Relaxed crystal structures

Ti2Ru3RhSi2 (Pn-3m), relaxed in r2SCAN:
{"group": "Pn-3m", "origin": 2, "cell": {"a": 5.977}, "sites": [["Rh", "2a", 0.25, 0.25, 0.25], ["Ru", "6d", 0.25, 0.75, 0.75], ["Si", "4b", 0, 0, 0], ["Ti", "4c", 0.5, 0.5, 0.5]]}

Li3Ru5Si2 (R-3m), relaxed in r2SCAN:
{"group": "R-3m", "cell": {"a": 4.081, "c": 25.017}, "sites": [["Li", "3a", 0, 0, 0], ["Li", "6c", 0, 0, 0.1994], ["Si", "6c", 0, 0, 0.398], ["Ru", "6c", 0, 0, 0.0996], ["Ru", "6c", 0, 0, 0.2994], ["Ru", "3b", 0, 0, 0.5]]}

LiMgRu4Si2 (P4/mmm), relaxed in r2SCAN:
{"group": "P4/mmm", "cell": {"a": 4.146, "c": 5.852}, "sites": [["Li", "1a", 0, 0, 0], ["Mg", "1d", 0.5, 0.5, 0.5], ["Si", "1c", 0.5, 0.5, 0], ["Si", "1b", 0, 0, 0.5], ["Ru", "4i", 0, 0.5, 0.2408]]}
